Relaxed structures from a DFT study of these cases:
- a 2-atom Ta cluster on bare NiSi(010), in the setting Pnma, whose b is the shortest axis
- a single Ta adatom on bare NiSi(010), in the setting Pnma, whose b is the shortest axis
- a 3-atom Ta cluster on bare NiSi(010), in the setting Pnma, whose b is the shortest axis

They can include metastable forms and reference structures, such as a clean host or a free molecule. Learned potentials proposed many of the starting structures, and made any amorphous part.

A slab (Ni40Si40Ta), relaxed in r2SCAN+rVV10 with the first 32 atoms held:
81
Lattice="10.1792 0 0 0 11.0949 0 0 0 25.1" pbc="T T F"
Si 4.181 0.468 2
Si 9.271 0.468 2
Si 1.636 2.305 2
Si 6.726 2.305 2
Ni 5.048 3.819 2
Ni 10.138 3.819 2
Ni 2.504 4.502 2
Ni 7.593 4.502 2
Si 4.181 6.016 2
Si 9.271 6.016 2
Si 1.636 7.853 2
Si 6.726 7.853 2
Ni 5.048 9.367 2
Ni 10.138 9.367 2
Ni 2.504 10.049 2
Ni 7.593 10.049 2
Ni 2.586 1.046 3.674
Ni 7.676 1.046 3.674
Ni 0.041 1.728 3.674
Ni 5.131 1.728 3.674
Si 3.453 3.242 3.674
Si 8.543 3.242 3.674
Si 0.908 5.079 3.674
Si 5.998 5.079 3.674
Ni 2.586 6.593 3.674
Ni 7.676 6.593 3.674
Ni 0.041 7.276 3.674
Ni 5.131 7.276 3.674
Si 3.453 8.79 3.674
Si 8.543 8.79 3.674
Si 0.908 10.627 3.674
Si 5.998 10.627 3.674
Ni 2.509 4.548 5.244
Si 9.29 0.441 5.332
Si 4.143 0.457 5.324
Si 1.616 2.299 5.303
Si 6.712 2.385 5.272
Ni 5.036 3.872 5.345
Si 1.607 7.831 5.348
Ni 10.138 3.829 5.354
Ni 7.577 4.542 5.376
Si 9.272 6.034 5.398
Si 4.184 6.078 5.389
Si 6.699 7.787 5.427
Ni 5.029 9.339 5.374
Ni 10.122 9.344 5.352
Ni 2.495 10.038 5.359
Ni 7.594 9.989 5.416
Ni 7.657 1.064 6.829
Ni 5.139 1.743 6.89
Si 3.431 3.27 6.868
Si 0.946 10.66 6.942
Ni 2.599 1.129 7.042
Ni 0.09 1.72 7.006
Si 8.555 3.203 6.972
Ni 2.562 6.636 6.988
Si 5.93 10.706 6.967
Si 1.211 4.718 7.096
Ni 0.064 7.175 7.13
Si 3.406 8.787 7.105
Si 5.923 5.043 7.152
Ni 7.664 6.607 7.187
Si 8.689 8.788 7.171
Ni 5.045 7.171 7.252
Ni 7.554 4.396 8.533
Ni 7.541 10.173 8.455
Ni 4.953 3.549 8.627
Ni 10.106 3.664 8.631
Si 6.656 8.121 8.564
Ni 4.944 9.553 8.552
Ni 2.46 10.205 8.632
Si 6.879 2.265 8.666
Si 9.311 5.767 8.733
Ni 10.142 9.797 8.715
Si 4.236 0.679 8.757
Si 8.934 0.8 8.79
Si 3.762 5.536 8.759
Si 1.588 8.057 8.752
Ni 1.413 5.773 9.035
Si 1.124 0.986 9.112
Ta 2.367 3.238 9.081

A slab (Ni40Si40Ta), relaxed in RPBE with the first 32 atoms held:
81
Lattice="10.1792 0 0 0 11.0949 0 0 0 25.1" pbc="T T F"
Si 4.181 0.468 2
Si 9.271 0.468 2
Si 1.636 2.305 2
Si 6.726 2.305 2
Ni 5.048 3.819 2
Ni 10.138 3.819 2
Ni 2.504 4.502 2
Ni 7.593 4.502 2
Si 4.181 6.016 2
Si 9.271 6.016 2
Si 1.636 7.853 2
Si 6.726 7.853 2
Ni 5.048 9.367 2
Ni 10.138 9.367 2
Ni 2.504 10.049 2
Ni 7.593 10.049 2
Ni 2.586 1.046 3.674
Ni 7.676 1.046 3.674
Ni 0.041 1.728 3.674
Ni 5.131 1.728 3.674
Si 3.453 3.242 3.674
Si 8.543 3.242 3.674
Si 0.908 5.079 3.674
Si 5.998 5.079 3.674
Ni 2.586 6.593 3.674
Ni 7.676 6.593 3.674
Ni 0.041 7.276 3.674
Ni 5.131 7.276 3.674
Si 3.453 8.79 3.674
Si 8.543 8.79 3.674
Si 0.908 10.627 3.674
Si 5.998 10.627 3.674
Si 6.726 2.364 5.336
Ni 2.49 4.554 5.329
Si 4.144 0.469 5.389
Si 9.309 0.469 5.404
Si 1.624 2.269 5.381
Ni 10.127 3.844 5.426
Ni 5.032 3.882 5.4
Ni 7.574 4.558 5.437
Si 1.602 7.778 5.442
Ni 5.021 9.319 5.426
Ni 10.117 9.339 5.419
Ni 2.491 10.019 5.43
Si 4.182 6.121 5.479
Si 9.282 6.085 5.494
Si 6.711 7.747 5.517
Ni 7.591 9.987 5.458
Ni 7.683 1.061 6.944
Ni 5.159 1.737 6.981
Si 3.441 3.293 6.993
Ni 0.108 1.724 7.148
Si 8.541 3.247 7.112
Ni 2.555 6.623 7.149
Si 0.953 10.615 7.081
Si 5.937 10.656 7.078
Ni 2.625 1.114 7.184
Si 1.186 4.631 7.265
Si 5.935 4.982 7.277
Ni 0.036 7.207 7.3
Si 3.433 8.82 7.252
Si 8.653 8.88 7.314
Ni 7.657 6.616 7.355
Ni 5.058 7.149 7.438
Ni 7.504 10.262 8.729
Ni 4.949 3.485 8.846
Ni 7.503 4.332 8.79
Si 6.669 8.141 8.803
Ni 4.948 9.625 8.806
Si 6.834 2.138 8.868
Ni 10.034 3.595 8.901
Si 3.788 5.53 8.945
Ni 10.142 9.843 8.938
Ni 2.489 10.204 8.861
Si 4.273 0.818 9.004
Si 8.965 0.896 8.999
Si 9.275 5.764 8.954
Si 1.598 8.054 8.95
Ni 1.393 5.733 9.238
Si 1.154 0.965 9.346
Ta 2.38 3.214 9.26

A slab (Ni40Si40Ta2), relaxed in r2SCAN+rVV10 with the first 32 atoms held:
82
Lattice="10.1792 0 0 0 11.0949 0 0 0 25.1" pbc="T T F"
Si 4.181 0.468 2
Si 9.271 0.468 2
Si 1.636 2.305 2
Si 6.726 2.305 2
Ni 5.048 3.819 2
Ni 10.138 3.819 2
Ni 2.504 4.502 2
Ni 7.593 4.502 2
Si 4.181 6.016 2
Si 9.271 6.016 2
Si 1.636 7.853 2
Si 6.726 7.853 2
Ni 5.048 9.367 2
Ni 10.138 9.367 2
Ni 2.504 10.049 2
Ni 7.593 10.049 2
Ni 2.586 1.046 3.674
Ni 7.676 1.046 3.674
Ni 0.041 1.728 3.674
Ni 5.131 1.728 3.674
Si 3.453 3.242 3.674
Si 8.543 3.242 3.674
Si 0.908 5.079 3.674
Si 5.998 5.079 3.674
Ni 2.586 6.593 3.674
Ni 7.676 6.593 3.674
Ni 0.041 7.276 3.674
Ni 5.131 7.276 3.674
Si 3.453 8.79 3.674
Si 8.543 8.79 3.674
Si 0.908 10.627 3.674
Si 5.998 10.627 3.674
Si 4.15 0.455 5.318
Si 9.298 0.475 5.342
Si 6.723 2.338 5.342
Ni 10.139 3.805 5.306
Si 9.261 6.018 5.313
Si 1.621 7.853 5.317
Si 6.708 7.876 5.335
Ni 10.111 9.349 5.305
Ni 2.496 10.01 5.326
Ni 7.594 10.072 5.344
Si 1.609 2.29 5.364
Ni 5.014 3.829 5.364
Ni 2.484 4.487 5.384
Ni 7.589 4.502 5.362
Si 4.192 6.024 5.379
Ni 5.049 9.395 5.408
Ni 2.577 0.976 6.916
Ni 5.105 1.761 6.929
Ni 2.565 6.615 6.95
Ni 7.718 6.647 6.939
Si 0.888 10.539 6.944
Ni 7.748 1.135 6.956
Si 8.652 3.27 6.983
Si 0.765 5.093 7.021
Si 6.043 5.083 6.977
Ni 0.057 7.21 6.964
Si 8.59 8.847 7.042
Si 6.092 10.72 7.006
Ni 0.088 1.612 7.076
Si 3.325 3.124 7.089
Ni 5.147 7.313 7.109
Si 3.433 8.824 7.075
Ni 2.433 4.601 8.415
Ni 4.945 3.833 8.536
Ni 5.017 9.596 8.536
Ni 2.296 10.081 8.631
Ni 8.811 4.809 8.65
Si 1.884 7.805 8.746
Si 6.768 8.226 8.697
Ni 10.154 8.975 8.694
Ni 7.793 10.337 8.66
Si 3.883 0.564 8.781
Si 0.608 3.392 8.801
Si 4.124 6.014 8.755
Ni 6.413 5.976 9.015
Si 8.901 7.033 9.004
Si 0.054 0.048 9.129
Ta 6.231 1.301 9.112
Ta 8.767 2.072 9.28
Si 6.945 3.79 9.518

A slab (Ni40Si40Ta2), relaxed in r2SCAN+rVV10 with the first 32 atoms held:
82
Lattice="10.1792 0 0 0 11.0949 0 0 0 25.1" pbc="T T F"
Si 4.181 0.468 2
Si 9.271 0.468 2
Si 1.636 2.305 2
Si 6.726 2.305 2
Ni 5.048 3.819 2
Ni 10.138 3.819 2
Ni 2.504 4.502 2
Ni 7.593 4.502 2
Si 4.181 6.016 2
Si 9.271 6.016 2
Si 1.636 7.853 2
Si 6.726 7.853 2
Ni 5.048 9.367 2
Ni 10.138 9.367 2
Ni 2.504 10.049 2
Ni 7.593 10.049 2
Ni 2.586 1.046 3.674
Ni 7.676 1.046 3.674
Ni 0.041 1.728 3.674
Ni 5.131 1.728 3.674
Si 3.453 3.242 3.674
Si 8.543 3.242 3.674
Si 0.908 5.079 3.674
Si 5.998 5.079 3.674
Ni 2.586 6.593 3.674
Ni 7.676 6.593 3.674
Ni 0.041 7.276 3.674
Ni 5.131 7.276 3.674
Si 3.453 8.79 3.674
Si 8.543 8.79 3.674
Si 0.908 10.627 3.674
Si 5.998 10.627 3.674
Si 6.703 2.353 5.238
Si 4.175 0.364 5.266
Si 9.277 0.419 5.294
Si 1.638 2.383 5.264
Ni 5.01 3.861 5.325
Ni 7.604 4.556 5.346
Ni 10.128 3.89 5.353
Ni 2.464 4.562 5.386
Si 9.273 6.092 5.41
Si 4.083 6.165 5.432
Si 1.586 7.776 5.435
Si 6.749 7.843 5.374
Ni 5.031 9.292 5.376
Ni 10.12 9.337 5.368
Ni 2.481 9.982 5.359
Ni 7.593 10.03 5.356
Ni 2.591 1.046 6.832
Ni 7.702 1.095 6.838
Ni 0.102 1.697 6.816
Si 5.929 5.321 6.812
Ni 5.065 1.607 6.881
Si 3.448 3.16 6.893
Si 6.029 10.638 6.958
Si 0.89 10.679 6.971
Si 8.758 3.283 7.09
Ni 7.704 6.699 7.122
Si 3.434 8.843 7.148
Si 0.811 5.034 7.212
Ni 2.506 6.665 7.246
Ni 10.17 7.227 7.217
Ni 5.123 7.358 7.245
Si 8.545 8.877 7.165
Ni 6.577 3.317 7.316
Ni 2.516 4.338 8.489
Si 1.486 8.257 8.648
Ni 4.994 9.629 8.608
Ni 2.46 10.3 8.558
Ni 7.537 10.368 8.631
Ni 0.185 3.345 8.735
Ni 10.005 9.801 8.659
Si 9.217 1.043 8.824
Si 2.138 2.143 8.832
Si 9.111 5.378 8.841
Si 4.09 5.835 8.827
Si 4.17 0.704 8.855
Si 6.766 8.182 8.88
Si 6.689 1.431 8.992
Ta 4.899 3.276 9.143
Ta 6.576 5.58 9.226
Ni 7.984 3.305 9.289

A slab (Ni40Si40Ta2), relaxed in RPBE with the first 32 atoms held:
82
Lattice="10.1792 0 0 0 11.0949 0 0 0 25.1" pbc="T T F"
Si 4.181 0.468 2
Si 9.271 0.468 2
Si 1.636 2.305 2
Si 6.726 2.305 2
Ni 5.048 3.819 2
Ni 10.138 3.819 2
Ni 2.504 4.502 2
Ni 7.593 4.502 2
Si 4.181 6.016 2
Si 9.271 6.016 2
Si 1.636 7.853 2
Si 6.726 7.853 2
Ni 5.048 9.367 2
Ni 10.138 9.367 2
Ni 2.504 10.049 2
Ni 7.593 10.049 2
Ni 2.586 1.046 3.674
Ni 7.676 1.046 3.674
Ni 0.041 1.728 3.674
Ni 5.131 1.728 3.674
Si 3.453 3.242 3.674
Si 8.543 3.242 3.674
Si 0.908 5.079 3.674
Si 5.998 5.079 3.674
Ni 2.586 6.593 3.674
Ni 7.676 6.593 3.674
Ni 0.041 7.276 3.674
Ni 5.131 7.276 3.674
Si 3.453 8.79 3.674
Si 8.543 8.79 3.674
Si 0.908 10.627 3.674
Si 5.998 10.627 3.674
Si 4.191 0.402 5.35
Si 6.693 2.293 5.349
Si 9.287 0.456 5.378
Si 1.645 2.344 5.352
Ni 5.011 3.875 5.394
Ni 10.126 3.892 5.416
Ni 2.469 4.564 5.449
Ni 7.591 4.55 5.415
Si 6.758 7.815 5.444
Ni 5.022 9.286 5.431
Ni 10.111 9.326 5.42
Ni 2.476 9.985 5.401
Ni 7.591 10.032 5.423
Si 9.272 6.132 5.492
Si 4.081 6.226 5.518
Si 1.598 7.748 5.518
Si 5.9 5.344 6.941
Ni 2.602 1.024 6.967
Ni 7.722 1.079 7.011
Ni 0.119 1.681 6.988
Si 3.462 3.187 7.047
Ni 5.073 1.561 7.085
Si 0.902 10.603 7.105
Si 6.042 10.563 7.1
Si 8.78 3.328 7.237
Si 0.835 4.991 7.32
Ni 7.711 6.726 7.258
Si 3.394 8.938 7.287
Si 8.565 8.941 7.305
Ni 2.518 6.681 7.395
Ni 10.178 7.225 7.38
Ni 5.114 7.409 7.398
Ni 6.579 3.332 7.468
Ni 2.505 4.319 8.719
Ni 4.978 9.643 8.837
Ni 2.429 10.353 8.847
Si 1.513 8.231 8.905
Ni 10.015 9.817 8.896
Ni 7.54 10.376 8.878
Si 2.111 2.066 9.016
Ni 0.175 3.341 8.962
Si 9.153 5.459 8.988
Si 4.078 5.871 9.032
Si 9.268 1.054 9.082
Si 6.787 8.195 9.096
Si 4.202 0.712 9.175
Si 6.715 1.456 9.219
Ta 4.885 3.276 9.35
Ta 6.583 5.601 9.39
Ni 7.973 3.367 9.532

A slab (Ni40Si40Ta3), relaxed in r2SCAN+rVV10 with the first 32 atoms held:
83
Lattice="10.1792 0 0 0 11.0949 0 0 0 25.1" pbc="T T F"
Si 4.181 0.468 2
Si 9.271 0.468 2
Si 1.636 2.305 2
Si 6.726 2.305 2
Ni 5.048 3.819 2
Ni 10.138 3.819 2
Ni 2.504 4.502 2
Ni 7.593 4.502 2
Si 4.181 6.016 2
Si 9.271 6.016 2
Si 1.636 7.853 2
Si 6.726 7.853 2
Ni 5.048 9.367 2
Ni 10.138 9.367 2
Ni 2.504 10.049 2
Ni 7.593 10.049 2
Ni 2.586 1.046 3.674
Ni 7.676 1.046 3.674
Ni 0.041 1.728 3.674
Ni 5.131 1.728 3.674
Si 3.453 3.242 3.674
Si 8.543 3.242 3.674
Si 0.908 5.079 3.674
Si 5.998 5.079 3.674
Ni 2.586 6.593 3.674
Ni 7.676 6.593 3.674
Ni 0.041 7.276 3.674
Ni 5.131 7.276 3.674
Si 3.453 8.79 3.674
Si 8.543 8.79 3.674
Si 0.908 10.627 3.674
Si 5.998 10.627 3.674
Si 1.614 2.394 5.249
Si 4.162 0.377 5.276
Si 9.241 0.388 5.268
Si 6.697 2.407 5.258
Ni 2.496 4.543 5.309
Ni 7.585 4.569 5.336
Ni 10.151 9.315 5.325
Ni 5.016 3.918 5.371
Ni 10.115 3.886 5.36
Si 9.276 6.076 5.389
Si 1.701 7.799 5.428
Si 6.706 7.783 5.414
Ni 5.02 9.3 5.386
Ni 2.502 9.978 5.408
Ni 7.567 9.98 5.373
Si 4.099 6.15 5.482
Ni 2.567 1.117 6.781
Ni 7.651 1.112 6.808
Ni 0.01 1.709 6.8
Ni 5.108 1.709 6.803
Si 0.883 10.666 6.918
Si 5.984 10.656 6.936
Si 3.426 3.272 6.961
Si 8.518 3.258 6.958
Si 6.199 4.817 7.132
Si 1.095 4.917 7.08
Ni 7.742 6.669 7.105
Ni 0.09 7.241 7.059
Si 8.728 8.995 7.112
Ni 5.184 7.184 7.24
Ni 2.605 6.883 7.354
Si 3.741 8.994 7.426
Ni 4.971 3.51 8.646
Ni 10.082 3.504 8.64
Ni 7.58 10.362 8.609
Ni 2.425 10.451 8.582
Si 1.165 1.426 8.849
Si 8.821 1.345 8.851
Si 3.716 1.405 8.851
Si 6.256 1.399 8.873
Si 1.268 8.468 8.888
Ni 10.074 10.417 8.929
Ni 5.004 10.513 8.919
Ni 7.472 3.348 8.967
Ni 2.403 3.426 8.957
Si 3.637 5.462 9.109
Si 6.268 8.529 9.052
Ta 0.994 5.928 9.293
Ta 6.216 6 9.277
Ta 8.856 7.8 9.296
Si 8.683 5.246 9.383

A slab (Ni40Si40Ta3), relaxed in r2SCAN+rVV10 with the first 32 atoms held:
83
Lattice="10.1792 0 0 0 11.0949 0 0 0 25.1" pbc="T T F"
Si 4.181 0.468 2
Si 9.271 0.468 2
Si 1.636 2.305 2
Si 6.726 2.305 2
Ni 5.048 3.819 2
Ni 10.138 3.819 2
Ni 2.504 4.502 2
Ni 7.593 4.502 2
Si 4.181 6.016 2
Si 9.271 6.016 2
Si 1.636 7.853 2
Si 6.726 7.853 2
Ni 5.048 9.367 2
Ni 10.138 9.367 2
Ni 2.504 10.049 2
Ni 7.593 10.049 2
Ni 2.586 1.046 3.674
Ni 7.676 1.046 3.674
Ni 0.041 1.728 3.674
Ni 5.131 1.728 3.674
Si 3.453 3.242 3.674
Si 8.543 3.242 3.674
Si 0.908 5.079 3.674
Si 5.998 5.079 3.674
Ni 2.586 6.593 3.674
Ni 7.676 6.593 3.674
Ni 0.041 7.276 3.674
Ni 5.131 7.276 3.674
Si 3.453 8.79 3.674
Si 8.543 8.79 3.674
Si 0.908 10.627 3.674
Si 5.998 10.627 3.674
Ni 2.49 4.426 5.236
Ni 7.58 4.505 5.318
Si 4.089 6.087 5.251
Ni 5.109 9.391 5.315
Ni 2.481 10.089 5.275
Si 4.19 0.482 5.362
Si 9.231 0.472 5.372
Si 6.671 2.242 5.432
Si 1.553 2.255 5.359
Ni 5.014 3.778 5.359
Si 9.219 6.055 5.401
Si 6.785 7.823 5.369
Si 1.685 7.867 5.408
Ni 10.133 9.372 5.374
Ni 7.586 10.023 5.393
Ni 10.113 3.922 5.553
Si 1.388 5.338 6.902
Ni 5.168 7.3 6.87
Si 3.612 9.031 6.907
Ni 2.563 0.885 7.008
Ni 0.047 1.685 6.971
Si 3.279 3.041 6.961
Si 8.404 3.182 7.014
Si 6.071 4.979 6.969
Ni 0.067 7.275 6.98
Si 8.563 8.75 7.036
Ni 7.674 1.052 7.103
Ni 5.047 1.655 7.141
Si 0.878 10.564 7.124
Ni 3.846 5.109 7.207
Ni 7.674 6.566 7.18
Si 5.907 10.624 7.17
Ni 2.62 7.152 7.435
Ta 9.768 4.939 8.538
Ni 7.597 10.11 8.501
Ni 10.075 9.278 8.648
Si 9.369 0.346 8.727
Ni 2.401 9.567 8.68
Si 3.962 0.159 8.761
Ni 7.095 4.155 8.765
Si 6.919 8.105 8.831
Ni 4.894 9.135 8.792
Ni 3.143 2.261 9.03
Ni 9.015 2.499 9.032
Si 4.815 3.716 9.049
Ta 5.303 6.218 9.176
Si 0.956 7.294 9.177
Ta 2.415 5.048 9.3
Si 1 2.857 9.357
Si 7.822 6.048 9.732
Si 3.239 7.621 9.724

A slab (Ni40Si40Ta3), relaxed in RPBE with the first 32 atoms held:
83
Lattice="10.1792 0 0 0 11.0949 0 0 0 25.1" pbc="T T F"
Si 4.181 0.468 2
Si 9.271 0.468 2
Si 1.636 2.305 2
Si 6.726 2.305 2
Ni 5.048 3.819 2
Ni 10.138 3.819 2
Ni 2.504 4.502 2
Ni 7.593 4.502 2
Si 4.181 6.016 2
Si 9.271 6.016 2
Si 1.636 7.853 2
Si 6.726 7.853 2
Ni 5.048 9.367 2
Ni 10.138 9.367 2
Ni 2.504 10.049 2
Ni 7.593 10.049 2
Ni 2.586 1.046 3.674
Ni 7.676 1.046 3.674
Ni 0.041 1.728 3.674
Ni 5.131 1.728 3.674
Si 3.453 3.242 3.674
Si 8.543 3.242 3.674
Si 0.908 5.079 3.674
Si 5.998 5.079 3.674
Ni 2.586 6.593 3.674
Ni 7.676 6.593 3.674
Ni 0.041 7.276 3.674
Ni 5.131 7.276 3.674
Si 3.453 8.79 3.674
Si 8.543 8.79 3.674
Si 0.908 10.627 3.674
Si 5.998 10.627 3.674
Ni 2.481 4.408 5.304
Si 4.083 6.125 5.343
Ni 2.473 10.081 5.325
Si 4.19 0.52 5.437
Si 1.55 2.193 5.441
Ni 5.01 3.778 5.427
Ni 7.586 4.509 5.375
Si 6.788 7.79 5.448
Ni 5.093 9.392 5.384
Ni 10.123 9.362 5.434
Ni 7.579 10.029 5.44
Si 9.243 0.506 5.45
Si 6.683 2.216 5.507
Si 9.234 6.104 5.477
Si 1.695 7.828 5.502
Ni 10.123 3.929 5.647
Ni 5.175 7.32 7.014
Ni 0.07 1.667 7.135
Si 3.231 3.007 7.1
Si 8.415 3.21 7.146
Si 6.088 4.968 7.083
Si 1.402 5.314 7.051
Si 3.596 9.12 7.065
Ni 2.572 0.807 7.173
Ni 7.683 1.047 7.236
Ni 0.069 7.286 7.151
Si 8.546 8.822 7.166
Ni 5.069 1.662 7.29
Ni 3.843 5.097 7.334
Ni 7.703 6.584 7.342
Si 0.847 10.469 7.274
Si 5.911 10.585 7.283
Ni 2.629 7.186 7.622
Ta 9.777 4.95 8.75
Ni 7.551 10.143 8.755
Si 9.384 0.342 8.932
Ni 7.093 4.154 8.94
Ni 10.008 9.24 8.923
Ni 2.372 9.557 8.917
Si 4.011 0.139 8.988
Ni 4.91 9.105 9.018
Si 6.977 8.086 9.077
Ni 3.123 2.224 9.236
Ni 8.977 2.493 9.24
Si 4.817 3.677 9.221
Ta 5.3 6.197 9.352
Si 0.952 7.276 9.436
Ta 2.43 5.035 9.494
Si 0.977 2.853 9.595
Si 7.827 6.028 10.025
Si 3.245 7.6 9.998
